Relaxed structures from a DFT study of Mn on Ga's site at the Ga core of the 90° Shockley partial in GaAs (F-43m)

They can include metastable forms and reference structures, such as a clean host or a free molecule. Learned potentials proposed many of the starting structures, and made any amorphous part.

The defect in the dipole's cell (As288Ga287Mn, charge +1, net moment 5 μB), relaxed in r2SCAN:
576
Lattice="19.6274 -19.6999 0.0151 21.968 19.6999 -0.0305 0 0 16.0337" pbc="T T T"
As 10.98 -10.26 0.017
As 17.97 -10.249 0.006
Ga 20.29 -9.435 0.004
As 20.321 -6.975 0.009
As 27.199 -6.986 0.004
Ga 22.638 -6.153 0.005
Ga 29.502 -6.195 0.023
Ga 8.597 -6.139 0.013
Ga 15.694 -6.137 0
As 8.512 -3.682 0.01
As 22.756 -3.692 0.006
As 29.559 -3.738 0.015
Ga 18.176 -2.865 0.003
Ga 25.076 -2.862 -0.003
As 18.497 -0.418 -0.004
Ga 7.889 0.428 0.03
As 35.453 2.827 -0.003
As 21.134 2.872 0.001
As 14.374 3.015 0.023
Ga 23.468 3.708 -0.004
Ga 9.867 3.812 -0.008
Ga 16.655 3.767 0.021
As 30.602 6.1 0.028
As 16.718 6.199 0.018
As 23.58 6.162 0
Ga 12.142 7.007 0.002
Ga 19.012 7.001 0.006
Ga 25.911 6.974 0.001
Ga 32.94 6.952 -0.004
As 12.134 9.432 -0.002
As 19.028 9.447 0.006
As 25.946 9.435 -0.004
Ga 14.433 10.219 0.034
Ga 21.326 10.272 -0.005
Ga 28.272 10.253 0.006
As 21.287 12.727 -0.012
As 28.247 12.718 -0.011
Ga 16.69 13.471 -0.009
Ga 23.591 13.55 -0.018
Ga 18.854 16.802 -0.027
Ga 30.587 3.616 0.084
As 14.405 12.655 0.072
Ga 31.87 -3.012 0.216
Ga 13.877 0.639 0.318
As 32.43 -0.623 0.722
Ga 11.676 0.631 1.439
As 34.726 -0.613 1.734
As 12.255 -3.593 1.883
Ga 24.311 0.427 1.935
Ga 39.298 0.434 1.944
As 10.983 2.952 1.946
As 21.996 19.281 1.935
As 16.996 -16.814 1.998
Ga 19.303 -15.986 1.997
As 19.178 -13.533 2.003
As 26.046 -13.498 1.985
Ga 14.475 -12.745 2.011
Ga 21.484 -12.717 1.998
As 14.466 -10.262 2.007
As 21.441 -10.26 2.004
As 28.304 -10.241 1.997
Ga 30.613 -9.494 2.011
Ga 9.817 -9.403 2.026
Ga 16.801 -9.431 2.012
Ga 23.742 -9.435 2.003
As 30.604 -7.07 2.014
As 16.834 -6.96 2.019
As 23.765 -6.982 2.008
As 9.83 -6.912 2.013
Ga 19.172 -6.15 2.014
Ga 26.068 -6.17 2.004
Ga 12.18 -6.075 1.955
As 5.029 -3.673 2.014
As 19.293 -3.688 2.02
As 26.158 -3.714 2.003
Ga 35.106 -3.031 2.006
Ga 21.632 -2.857 2.006
Ga 28.463 -2.93 2.015
Ga 7.35 -2.803 2.048
Ga 14.69 -2.813 1.993
As 28.781 -0.473 1.951
As 21.951 -0.408 1.987
Ga 4.655 0.421 2.031
Ga 17.503 0.417 2.045
As 4.244 2.869 1.986
As 17.724 2.874 2.02
As 24.63 2.873 1.99
Ga 34.161 3.572 2.003
Ga 20.025 3.705 2.013
Ga 27.005 3.668 1.998
Ga 6.489 3.764 1.957
Ga 13.223 3.845 1.996
As 27.086 6.137 2
As 34.105 6.071 1.99
As 20.131 6.158 2.01
As 13.278 6.258 2.018
Ga 29.435 6.938 2.038
Ga 8.697 7.032 1.963
Ga 15.583 7 2.022
Ga 22.439 6.991 2.006
As 15.586 9.433 2.032
As 22.474 9.448 2.001
As 29.462 9.425 2.01
Ga 17.876 10.25 2.011
Ga 24.789 10.272 1.999
As 17.836 12.696 2.007
As 24.763 12.732 1.99
Ga 20.122 13.53 1.993
Ga 27.081 13.565 1.995
As 20.012 15.984 1.976
Ga 22.293 16.822 1.966
Ga 32.889 -6.294 2.119
As 15.216 -0.401 2.079
As 31.71 2.771 2.136
As 32.853 -3.864 2.241
As 7.038 -0.345 2.164
Ga 31.029 0.398 2.452
As 11.791 -0.381 3.7
Ga 11.181 -2.77 3.928
As 38.093 -0.425 3.891
Ga 27.632 0.406 3.906
Ga 35.705 0.418 3.869
As 20.443 -16.824 4.005
Ga 22.732 -15.993 4.007
As 15.682 -13.54 4.01
As 22.619 -13.543 4.007
Ga 18.006 -12.716 4.008
Ga 24.906 -12.716 4.004
As 10.983 -10.272 4.022
As 17.971 -10.255 4.012
As 24.863 -10.271 4.008
Ga 27.154 -9.466 4.004
Ga 13.306 -9.397 4.008
Ga 20.291 -9.439 4.01
As 20.321 -6.98 4.015
As 27.153 -7.035 4.011
As 13.325 -6.909 3.994
Ga 29.462 -6.327 4.016
Ga 22.636 -6.154 4.011
Ga 15.679 -6.113 4.027
Ga 8.672 -6.017 4.019
As 29.455 -3.913 4.004
As 36.239 -3.762 4.028
As 22.748 -3.697 4.01
As 15.776 -3.644 4.045
As 8.698 -3.506 4.016
Ga 3.783 -2.881 4.003
Ga 25.064 -2.874 4.004
Ga 18.157 -2.849 4.029
As 3.438 -0.427 3.974
As 25.328 -0.421 3.98
Ga 1.126 0.421 3.967
Ga 20.865 0.423 4.033
As 28.144 2.827 4.026
As 14.295 2.876 3.973
As 21.154 2.873 4.013
As 35.426 2.859 3.989
As 7.576 3.009 3.98
Ga 16.588 3.694 4.015
Ga 23.486 3.704 4.001
Ga 37.766 3.701 3.969
Ga 9.85 3.83 3.952
As 16.685 6.146 4.021
As 23.596 6.165 4.003
As 9.846 6.255 3.954
Ga 32.943 6.936 4.004
Ga 12.137 7.034 4.016
Ga 18.985 6.967 4.012
Ga 25.926 6.986 4.002
As 19.013 9.418 4.01
As 12.13 9.458 4.017
As 25.969 9.455 3.998
Ga 14.44 10.205 4.044
Ga 21.31 10.253 4.005
Ga 28.3 10.294 4.006
As 21.272 12.708 3.997
As 28.305 12.778 3.992
Ga 16.69 13.488 4.018
Ga 23.573 13.531 3.99
As 23.455 15.985 3.975
Ga 18.855 16.822 3.972
As 18.516 -0.406 4.092
Ga 14.079 0.403 4.076
Ga 30.569 3.608 4.131
As 30.596 6.093 4.07
As 14.423 12.632 4.081
Ga 31.665 -3.039 4.244
Ga 8.08 0.622 4.233
As 31.147 -0.636 4.772
Ga 10.298 0.613 5.319
As 28.843 -0.62 5.764
As 34.785 -0.477 5.918
Ga 39.252 0.421 5.913
As 10.943 2.929 5.914
As 21.973 19.284 5.938
As 16.967 -16.823 6.009
Ga 19.281 -15.995 6.012
As 19.165 -13.539 6.016
As 26.043 -13.501 6.02
Ga 14.513 -12.701 6.018
Ga 21.473 -12.723 6.016
As 21.431 -10.267 6.018
As 14.484 -10.231 6.012
As 28.305 -10.245 6.007
Ga 30.607 -9.471 6.034
Ga 9.817 -9.407 6.024
Ga 16.816 -9.422 6.018
Ga 23.732 -9.445 6.014
As 16.847 -6.959 6.021
As 23.751 -6.994 6.018
As 30.602 -7.044 6.042
As 9.827 -6.917 6.018
Ga 19.182 -6.15 6.022
Ga 26.055 -6.2 6.018
Ga 12.169 -6.062 6.014
As 26.12 -3.754 6.017
As 4.994 -3.709 6
As 19.302 -3.693 6.027
As 12.223 -3.573 6.019
Ga 28.419 -3.024 5.989
Ga 21.641 -2.863 6.021
Ga 35.081 -2.94 6.015
Ga 7.297 -2.823 5.986
As 6.735 -0.412 5.989
As 21.96 -0.415 6.039
Ga 4.46 0.412 6.011
Ga 24.287 0.438 6.01
As 4.233 2.875 5.996
As 17.697 2.868 6.024
As 24.613 2.881 6.016
Ga 13.23 3.727 5.976
Ga 20.015 3.691 6.014
Ga 26.972 3.696 6.004
Ga 34.242 3.688 6.033
Ga 6.491 3.76 6.008
As 20.123 6.149 6.015
As 34.159 6.15 6.007
As 13.259 6.172 5.999
As 27.075 6.156 6.014
Ga 8.7 7.021 5.968
Ga 15.556 6.968 6.024
Ga 22.435 6.976 6.007
Ga 29.42 6.966 6.046
As 15.574 9.408 6.043
As 22.468 9.433 6.006
As 29.456 9.442 6.017
Ga 17.869 10.225 6.014
Ga 24.783 10.253 6.002
As 17.838 12.67 6.01
As 24.748 12.711 5.993
Ga 20.116 13.53 5.998
Ga 27.063 13.538 5.988
As 20.003 15.987 5.982
Ga 22.285 16.824 5.977
Ga 32.898 -6.283 6.095
Ga 14.631 -2.788 6.069
Ga 17.326 0.425 6.091
As 31.912 2.825 6.149
As 32.867 -3.851 6.172
As 14.936 -0.338 6.222
Ga 32.556 0.444 6.454
As 10.149 -0.399 7.606
Ga 10.801 -2.779 7.914
As 25.494 -0.421 7.946
Ga 27.891 0.418 7.901
Ga 35.937 0.391 7.877
Ga 9.847 3.793 7.904
As 20.443 -16.826 8.017
Ga 22.737 -15.998 8.02
As 15.685 -13.532 8.024
As 22.629 -13.541 8.019
Ga 18.006 -12.71 8.025
Ga 24.911 -12.687 8.019
As 10.981 -10.26 8.033
As 17.97 -10.249 8.026
As 24.88 -10.241 8.02
Ga 13.309 -9.411 8.021
Ga 20.29 -9.435 8.025
Ga 27.181 -9.435 8.015
As 20.321 -6.975 8.029
As 27.199 -6.988 8.023
As 13.341 -6.931 8.008
Ga 22.638 -6.153 8.025
Ga 29.502 -6.195 8.039
Ga 8.591 -6.136 8.017
Ga 15.692 -6.136 8.03
As 36.229 -3.791 8.003
As 8.499 -3.682 7.999
As 15.805 -3.675 8.039
As 22.756 -3.692 8.026
As 29.56 -3.739 8.031
Ga 3.798 -2.877 8.012
Ga 18.169 -2.867 8.037
Ga 25.076 -2.862 8.017
As 3.435 -0.425 8.046
As 38.236 -0.434 7.957
Ga 1.101 0.414 8.01
Ga 7.849 0.376 7.977
Ga 20.819 0.422 8.028
As 35.452 2.826 8.016
As 7.623 2.865 7.975
As 21.13 2.869 8.026
As 28.183 2.856 7.984
As 14.355 3.006 8.016
Ga 23.465 3.706 8.018
Ga 37.765 3.71 7.999
Ga 16.641 3.756 8.024
As 30.602 6.101 8.044
As 9.835 6.221 7.963
As 16.708 6.189 8.028
As 23.577 6.159 8.018
Ga 12.133 6.995 7.992
Ga 19.004 6.993 8.019
Ga 25.909 6.971 8.019
Ga 32.941 6.952 8.012
As 12.131 9.423 8.006
As 19.021 9.438 8.021
As 25.944 9.43 8.012
Ga 14.429 10.214 8.046
Ga 28.27 10.25 8.021
Ga 21.318 10.263 8.01
As 21.276 12.717 8.004
As 28.242 12.713 8
Ga 16.689 13.469 8.007
Ga 23.578 13.537 7.997
As 23.464 15.992 7.982
Ga 18.852 16.801 7.991
As 18.481 -0.419 8.064
Ga 30.588 3.616 8.1
As 14.403 12.651 8.087
Ga 31.872 -3.012 8.232
Ga 13.883 0.625 8.289
As 32.433 -0.623 8.738
Ga 11.587 0.704 9.207
As 34.727 -0.614 9.753
As 12.188 -3.532 9.912
As 10.976 2.993 9.894
As 16.993 -16.816 10.022
Ga 19.299 -15.987 10.024
As 19.177 -13.534 10.025
As 26.056 -13.525 10.006
Ga 14.474 -12.746 10.029
Ga 21.483 -12.717 10.023
As 14.466 -10.262 10.026
As 21.442 -10.262 10.025
As 28.309 -10.259 10.014
Ga 30.614 -9.5 10.022
Ga 9.815 -9.403 10.039
Ga 16.8 -9.433 10.033
Ga 23.742 -9.435 10.025
As 30.604 -7.075 10.028
As 16.835 -6.963 10.043
As 23.767 -6.982 10.026
As 9.82 -6.912 10.021
Ga 19.173 -6.154 10.035
Ga 26.071 -6.173 10.023
Ga 12.156 -6.035 9.978
As 5 -3.701 10.022
As 19.294 -3.692 10.045
As 26.162 -3.716 10.02
Ga 35.106 -3.033 10.023
Ga 21.634 -2.86 10.027
Ga 28.466 -2.931 10.032
Ga 7.306 -2.826 10.011
Ga 14.634 -2.821 10.024
As 28.786 -0.474 9.966
As 21.954 -0.411 10.015
Ga 4.629 0.41 10.025
Ga 24.314 0.427 9.957
Ga 39.288 0.432 9.981
As 4.269 2.865 10.001
As 17.694 2.87 10.037
As 24.63 2.872 10.01
Ga 34.16 3.571 10.021
Ga 6.539 3.729 9.989
Ga 20.008 3.697 10.032
Ga 27.006 3.668 10.016
Ga 13.218 3.866 9.977
As 27.085 6.135 10.017
As 34.104 6.071 10.008
As 20.119 6.151 10.025
As 13.274 6.272 10.019
Ga 8.704 7.009 9.973
Ga 15.582 7.002 10.031
Ga 22.43 6.982 10.022
As 15.584 9.433 10.046
As 22.465 9.439 10.017
As 29.46 9.423 10.026
Ga 17.875 10.249 10.027
Ga 24.78 10.26 10.014
As 17.834 12.694 10.024
As 24.749 12.718 10.004
Ga 20.119 13.527 10.011
Ga 27.065 13.544 10.005
As 20.009 15.98 9.996
Ga 22.29 16.817 9.989
As 21.98 19.276 9.991
Ga 32.889 -6.297 10.134
As 6.985 -0.39 10.082
As 15.084 -0.395 10.144
Ga 17.419 0.42 10.096
Ga 29.435 6.937 10.054
As 31.71 2.771 10.153
As 32.853 -3.866 10.257
Ga 31.032 0.398 10.468
As 11.301 -0.299 11.684
As 38.085 -0.427 11.922
Ga 27.64 0.405 11.921
Ga 35.7 0.417 11.891
Ga 9.852 3.802 11.922
As 20.461 -16.825 12.023
Ga 22.757 -16.003 12.02
As 22.63 -13.551 12.024
As 15.681 -13.543 12.027
Ga 18.005 -12.719 12.026
Ga 24.919 -12.726 12.017
As 10.979 -10.269 12.038
As 17.972 -10.259 12.03
As 24.869 -10.279 12.025
Ga 27.16 -9.476 12.02
Ga 13.3 -9.392 12.02
Ga 20.291 -9.443 12.028
As 20.325 -6.984 12.032
As 27.157 -7.043 12.027
As 13.316 -6.899 12.002
Ga 29.465 -6.331 12.032
Ga 22.638 -6.156 12.028
Ga 8.648 -6.05 12.028
Ga 15.673 -6.112 12.045
As 29.457 -3.917 12.02
As 36.239 -3.763 12.047
As 22.754 -3.7 12.026
As 8.622 -3.556 12.016
Ga 3.795 -2.884 12.022
Ga 18.145 -2.853 12.045
Ga 25.069 -2.876 12.02
Ga 11.04 -2.769 11.961
As 3.488 -0.427 12.013
As 25.338 -0.423 11.995
Ga 1.16 0.421 12.003
Ga 20.847 0.422 12.048
Mn 8.384 0.466 11.975
As 28.146 2.827 12.042
As 7.642 2.879 11.982
As 14.246 2.918 11.99
As 21.143 2.87 12.029
As 35.423 2.858 12.008
Ga 16.575 3.694 12.034
Ga 23.479 3.701 12.017
Ga 37.763 3.7 11.988
As 16.674 6.148 12.037
As 9.862 6.233 11.974
As 23.589 6.161 12.02
Ga 32.941 6.938 12.021
Ga 12.144 7.037 12.025
Ga 18.98 6.965 12.029
Ga 25.921 6.98 12.018
As 19.01 9.417 12.027
As 25.961 9.447 12.015
As 12.13 9.459 12.032
Ga 21.309 10.252 12.022
Ga 28.291 10.28 12.022
As 21.273 12.708 12.015
As 28.288 12.759 12.006
Ga 16.691 13.488 12.036
Ga 23.575 13.531 12.008
As 23.463 15.986 11.995
Ga 18.856 16.821 11.992
As 15.759 -3.642 12.059
As 18.484 -0.407 12.11
Ga 13.882 0.476 12.092
Ga 30.57 3.609 12.148
As 30.596 6.094 12.087
Ga 14.442 10.205 12.059
As 14.423 12.632 12.098
Ga 31.666 -3.041 12.261
As 31.149 -0.637 12.788
As 28.845 -0.622 13.78
As 34.778 -0.478 13.937
Ga 39.264 0.423 13.934
Ga 10.825 0.674 13.852
As 16.974 -16.822 14.024
Ga 19.289 -15.997 14.024
As 19.168 -13.541 14.032
As 26.063 -13.521 14.025
Ga 14.511 -12.703 14.031
Ga 21.477 -12.726 14.028
As 21.434 -10.27 14.034
As 28.313 -10.255 14.024
As 14.484 -10.234 14.02
Ga 9.814 -9.409 14.043
Ga 16.815 -9.425 14.031
Ga 23.734 -9.446 14.026
As 16.85 -6.964 14.031
As 23.753 -6.995 14.033
As 9.817 -6.919 14.035
Ga 19.184 -6.154 14.034
Ga 26.057 -6.202 14.032
Ga 12.158 -6.067 14.021
As 26.122 -3.756 14.032
As 5.014 -3.696 14.022
As 19.306 -3.697 14.032
As 12.196 -3.571 14.007
Ga 28.421 -3.026 14.005
Ga 21.644 -2.865 14.031
Ga 35.079 -2.941 14.033
Ga 7.322 -2.816 14.029
As 7.018 -0.371 13.957
As 21.969 -0.418 14.038
Ga 4.657 0.412 13.983
Ga 24.293 0.438 14.017
As 4.284 2.867 14.001
As 17.681 2.87 14.041
As 24.614 2.881 14.029
As 10.97 3.06 13.978
Ga 6.551 3.734 13.983
Ga 20.007 3.691 14.028
Ga 26.973 3.696 14.019
Ga 13.289 3.796 14.034
As 13.27 6.222 14.027
As 20.12 6.15 14.031
As 27.074 6.155 14.03
As 34.157 6.151 14.023
Ga 8.713 7.009 13.988
Ga 15.575 6.988 14.048
Ga 22.433 6.978 14.024
As 22.47 9.437 14.024
As 29.453 9.44 14.035
Ga 17.877 10.234 14.032
Ga 24.785 10.258 14.019
As 17.844 12.677 14.028
As 24.756 12.719 14.011
Ga 20.122 13.535 14.016
Ga 27.074 13.546 14.007
As 20.013 15.992 14
Ga 22.297 16.827 13.997
As 21.994 19.286 13.962
Ga 30.611 -9.473 14.054
As 30.602 -7.046 14.06
Ga 32.899 -6.284 14.112
Ga 14.604 -2.781 14.074
Ga 17.267 0.431 14.089
Ga 34.239 3.689 14.05
Ga 29.419 6.964 14.064
As 15.581 9.423 14.062
As 32.866 -3.852 14.19
As 14.829 -0.317 14.214
As 31.91 2.825 14.166
Ga 32.551 0.444 14.473
As 10.203 -0.45 15.883
Ga 27.89 0.418 15.916
Ga 35.935 0.392 15.89
As 20.459 -16.826 16.023
Ga 22.754 -16.003 16.016
As 15.684 -13.53 16.038
As 22.636 -13.545 16.028
Ga 18.007 -12.71 16.038
Ga 24.916 -12.688 16.017
As 24.882 -10.242 16.029
Ga 13.312 -9.42 16.029
Ga 27.181 -9.432 16.026
As 13.347 -6.944 16.006
As 36.23 -3.788 16.02
As 15.812 -3.676 16.026
Ga 3.827 -2.861 16.031
Ga 10.843 -2.863 15.963
As 3.548 -0.402 16.02
As 25.494 -0.42 15.959
As 38.233 -0.434 15.967
Ga 1.173 0.419 16.003
Ga 20.83 0.425 16.016
As 7.638 2.896 16.011
As 28.182 2.855 16
Ga 37.766 3.712 16.012
As 9.843 6.235 16
As 23.488 16.007 16.002
